Relaxed structures: Pnma Zr3N4(101) on R-3m NaHF2(01-12)

1 cell of Zr3N4(101) on 3 of NaHF2(01-12), with [010] along [2-1-10]; the film is strained by +2.4% and +2.3% in the plane and −1.6% along its normal. The learned potential PET-MAD placed the film on the substrate, for up to three pairs of terminations. DFT then relaxed up to 6 Å on each side of the interface, with the rest of the substrate held and the rest of the film rigid, and the same atoms of each slab alone.

The interface (42 F, 21 H, 64 N, 21 Na and 48 Zr atoms), relaxed in r2SCAN+rVV10:
196
Lattice="3.3591 0 0 0 14.9027 0 0 0 60.48" pbc="T T F"
F 1.679 1.583 6.747
F 1.679 6.551 6.747
F 1.679 11.518 6.747
H 1.678 0.558 7.104
H 1.678 5.526 7.104
H 1.678 10.493 7.104
Na 3.358 2.957 7.185
Na 3.358 7.924 7.185
Na 3.358 12.892 7.185
F 1.679 4.415 7.519
F 1.679 9.383 7.519
F 1.679 14.351 7.519
F 3.358 2.78 9.43
F 3.358 7.748 9.43
F 3.358 12.715 9.43
Na 1.677 4.23 9.825
Na 1.677 9.197 9.825
Na 1.677 14.165 9.825
H 3.358 1.742 9.87
H 3.358 6.709 9.87
H 3.358 11.677 9.87
F 3.358 0.694 10.3
F 3.358 5.662 10.3
F 3.358 10.629 10.3
F 1.68 3.954 12.109
F 1.68 8.922 12.109
F 1.68 13.889 12.109
Na 0 0.425 12.552
H 1.68 2.909 12.552
Na 0 5.392 12.552
H 1.68 7.876 12.552
Na 0 10.36 12.552
H 1.68 12.844 12.552
F 1.68 1.863 12.996
F 1.68 6.83 12.996
F 1.68 11.798 12.996
F 0 0.122 14.787
F 0 5.09 14.787
F 0 10.058 14.787
Na 1.68 1.56 15.23
H 0 4.044 15.23
Na 1.68 6.528 15.23
H 0 9.012 15.23
Na 1.68 11.496 15.23
H 0 13.979 15.23
F 0 2.998 15.674
F 0 7.966 15.674
F 0 12.934 15.674
F 1.68 1.258 17.465
F 1.68 6.226 17.465
F 1.68 11.193 17.465
H 1.68 0.212 17.909
Na 0 2.696 17.909
H 1.68 5.18 17.909
Na 0 7.664 17.909
H 1.68 10.148 17.909
Na 0 12.631 17.909
F 1.68 4.134 18.352
F 1.68 9.102 18.352
F 1.68 14.069 18.352
F 0.003 12.256 20.128
F 0.001 2.586 20.259
F 0.004 7.34 20.269
Na 1.683 13.723 20.433
H 0.002 1.461 20.472
F 0.004 0.355 20.684
H 0.002 11.257 20.731
Na 1.681 4.019 20.779
Na 1.684 8.851 20.757
H 0.003 6.401 20.881
F 0.005 10.301 21.292
F 0.002 5.409 21.493
F 1.688 13.514 22.532
Na 0.008 0.196 22.894
F 1.688 8.561 22.999
H 1.687 12.745 23.203
F 1.687 1.611 23.376
H 1.685 2.688 23.632
Na 0.008 9.841 23.736
H 1.681 7.693 23.802
F 1.682 3.837 23.876
Na 0.001 5.365 24.013
F 1.686 11.71 24.005
F 1.677 6.878 24.521
N 0.009 14.273 25.009
Zr 0.012 12.305 25.715
Zr 1.689 0.414 25.786
N 0.007 2.056 26.195
N 0.011 10.138 26.2
Zr 1.685 3.593 26.507
N 0.005 5.02 26.503
N 1.69 12.495 26.831
Zr 0.011 6.947 27.277
Zr 1.697 10.189 27.509
N 1.688 0.221 27.816
N 1.692 8.008 27.887
N 1.686 3.203 28.493
Zr 0.008 1.213 28.554
N 0.004 11.321 28.848
Zr 1.688 13.095 28.894
N 0.011 6.303 29.234
Zr 0.006 4.17 29.537
N 0.008 14.177 29.621
Zr 1.69 7.305 30.07
N 0.007 2.13 30.545
N 1.686 9.381 30.652
Zr 0.005 10.725 30.837
N 1.688 4.575 31.078
N 1.688 12.389 31.292
Zr 0.01 13.992 31.643
Zr 1.686 2.385 31.813
N 0.008 7.367 31.923
N 1.687 0.31 32.517
Zr 0.008 5.289 32.628
Zr 1.686 8.584 32.798
N 0.006 10.192 33.144
N 0.006 3.101 33.363
Zr 1.688 11.852 33.603
N 0.007 13.173 33.8
N 1.686 5.593 33.892
Zr 0.005 0.427 34.374
Zr 1.684 3.546 34.945
N 1.686 8.399 34.865
N 1.685 1.42 35.218
N 1.687 11.295 35.616
Zr 0.007 9.421 35.661
Zr 1.687 6.467 35.907
N 0.005 4.593 35.951
N 0.006 14.463 36.349
Zr 0.003 12.338 36.626
N 0.008 7.487 36.703
Zr 1.685 0.555 37.193
N 0.007 10.294 37.675
N 1.687 2.711 37.761
Zr 0.005 4.032 37.965
N 1.688 12.784 38.207
N 1.688 5.695 38.42
Zr 0.01 7.298 38.772
Zr 1.686 10.594 38.942
N 0.008 0.674 39.051
N 1.687 8.519 39.646
Zr 0.008 13.498 39.757
Zr 1.686 1.89 39.927
N 0.006 3.499 40.273
N 0.006 11.31 40.491
Zr 1.688 5.158 40.732
N 0.007 6.479 40.929
N 1.686 13.802 41.021
Zr 0.005 8.636 41.502
N 1.686 1.706 41.994
Zr 1.684 11.755 42.074
N 1.685 9.629 42.347
N 1.687 4.601 42.745
Zr 0.007 2.727 42.79
Zr 1.687 14.676 43.035
N 0.005 12.802 43.08
N 0.006 7.77 43.478
N 0.008 0.793 43.831
Zr 0.003 5.645 43.755
Zr 1.685 8.765 44.322
N 0.007 3.6 44.804
N 1.687 10.92 44.89
Zr 0.005 12.241 45.094
N 1.688 6.09 45.335
N 1.688 13.904 45.549
Zr 0.01 0.604 45.9
Zr 1.686 3.9 46.071
N 0.008 8.883 46.18
N 1.687 1.825 46.775
Zr 0.008 6.804 46.886
Zr 1.686 10.099 47.056
N 0.006 11.708 47.402
N 0.006 4.616 47.62
Zr 1.688 13.367 47.86
N 1.686 7.108 48.15
N 0.007 14.688 48.058
Zr 0.006 1.879 48.605
N 1.686 9.896 49.084
Zr 1.68 5.047 49.152
N 1.686 2.9 49.413
Zr 0.007 10.983 49.807
N 1.687 12.735 49.844
N 0.003 6.067 50.203
Zr 1.688 7.998 50.179
N 0.008 1.184 50.771
N 0.008 9.001 50.963
Zr 0.003 13.876 51.145
Zr 1.687 2.255 51.349
N 0.007 11.631 51.88
N 1.684 4.184 52.075
Zr 0.003 5.622 52.163
N 1.685 13.919 52.432
N 1.686 7.145 52.591
Zr 0.008 8.826 53.009
Zr 1.686 11.84 52.983
N 1.688 9.901 53.753

The strained slab of Pnma Zr3N4(101) alone (64 N and 48 Zr atoms), relaxed in r2SCAN+rVV10:
112
Lattice="3.3591 0 0 0 14.9027 0 0 0 43.2" pbc="T T F"
N 0.006 14.166 7.223
Zr 1.686 0.331 7.957
Zr 0.007 12.241 8.005
N 0.004 2.011 8.367
N 0.007 10.122 8.521
Zr 1.683 3.539 8.763
N 0.003 4.954 8.87
N 1.686 12.437 9.09
Zr 0.006 6.885 9.589
Zr 1.691 10.142 9.785
N 1.685 0.166 10.009
N 1.686 7.954 10.167
N 1.683 3.11 10.73
Zr 0.005 1.155 10.776
N 0.001 11.334 11.123
Zr 1.685 13.064 11.155
N 0.006 6.256 11.533
Zr 0.002 4.116 11.771
N 0.005 14.163 11.872
Zr 1.685 7.261 12.349
N 0.003 2.097 12.79
N 1.683 9.352 12.899
Zr 0.001 10.695 13.089
N 1.685 4.545 13.33
N 1.684 12.359 13.544
Zr 0.006 13.961 13.895
Zr 1.683 2.354 14.065
N 0.005 7.337 14.175
N 1.683 0.28 14.77
Zr 0.004 5.259 14.88
Zr 1.682 8.554 15.05
N 0.002 10.162 15.397
N 0.003 3.071 15.615
Zr 1.684 11.822 15.855
N 1.683 5.563 16.144
N 0.004 13.143 16.052
Zr 0.002 0.397 16.626
N 1.682 8.369 17.117
Zr 1.681 3.515 17.197
N 1.681 1.39 17.471
Zr 0.003 9.391 17.913
N 1.683 11.265 17.869
N 0.002 4.563 18.203
Zr 1.684 6.436 18.159
N 0.003 14.433 18.602
Zr 3.359 12.308 18.878
N 0.004 7.457 18.955
Zr 1.681 0.525 19.445
N 0.003 10.263 19.927
N 1.683 2.681 20.013
Zr 0.001 4.001 20.218
N 1.685 12.754 20.459
N 1.684 5.665 20.673
Zr 0.006 7.268 21.024
Zr 1.683 10.563 21.194
N 0.005 0.644 21.304
N 1.683 8.489 21.898
Zr 0.004 13.468 22.009
Zr 1.682 1.86 22.179
N 0.002 3.468 22.525
N 0.003 11.28 22.744
Zr 1.684 5.128 22.984
N 0.004 6.449 23.181
N 1.683 13.772 23.273
Zr 0.002 8.606 23.755
N 1.682 1.676 24.246
Zr 1.681 11.724 24.326
N 1.681 9.599 24.599
Zr 0.003 2.697 25.042
N 1.683 4.571 24.997
N 0.002 12.772 25.332
Zr 1.684 14.645 25.288
N 0.003 7.739 25.731
Zr 3.359 5.614 26.007
N 0.004 0.763 26.084
Zr 1.681 8.734 26.574
N 0.003 3.57 27.056
N 1.683 10.89 27.142
Zr 0.001 12.21 27.346
N 1.685 6.06 27.588
N 1.684 13.874 27.801
Zr 0.006 0.574 28.152
Zr 1.683 3.87 28.323
N 0.005 8.853 28.432
N 1.683 1.795 29.027
Zr 0.004 6.774 29.138
Zr 1.682 10.069 29.308
N 0.002 11.677 29.654
N 0.003 4.586 29.872
Zr 1.684 13.337 30.113
N 0.004 14.658 30.31
N 1.683 7.078 30.402
Zr 0.003 1.849 30.857
N 1.682 9.865 31.336
Zr 1.677 5.017 31.404
N 1.682 2.87 31.665
Zr 0.003 10.953 32.06
N 1.683 12.704 32.096
Zr 1.684 7.968 32.431
N 3.358 6.037 32.455
N 0.004 1.154 33.023
N 0.004 8.971 33.215
Zr 3.358 13.846 33.397
Zr 1.683 2.225 33.602
N 0.004 11.601 34.132
N 1.68 4.154 34.327
Zr 3.359 5.592 34.415
N 1.681 13.889 34.684
N 1.682 7.115 34.843
Zr 1.682 11.81 35.235
Zr 0.004 8.796 35.261
N 1.684 9.871 36.005
